Relaxed crystal structures

TaPt2 (Immm), relaxed in r2SCAN:
{"group": "Immm", "cell": {"a": 2.833, "b": 8.532, "c": 3.917}, "sites": [["Ta", "2a", 0, 0, 0], ["Pt", "4g", 0, 0.3366, 0]]}

TaPt2 (Cmcm), relaxed in r2SCAN:
{"group": "Cmcm", "cell": {"a": 8.432, "b": 4.806, "c": 4.767}, "sites": [["Ta", "4c", 0, 0.2325, 0.25], ["Pt", "8g", 0.162, 0.7216, 0.25]]}

TaZn2 (Fd-3m), relaxed in r2SCAN:
{"group": "Fd-3m", "origin": 2, "cell": {"a": 7.042}, "sites": [["Ta", "8a", 0.125, 0.125, 0.125], ["Zn", "16d", 0.5, 0.5, 0.5]]}

TaIr2 (I41/amd), relaxed in r2SCAN:
{"group": "I4_1/amd", "origin": 1, "cell": {"a": 3.891, "c": 24.097}, "sites": [["Ta", "8e", 0, 0, 0.0781], ["Ir", "8e", 0, 0, 0.2497], ["Ir", "8e", 0, 0, 0.4171]]}
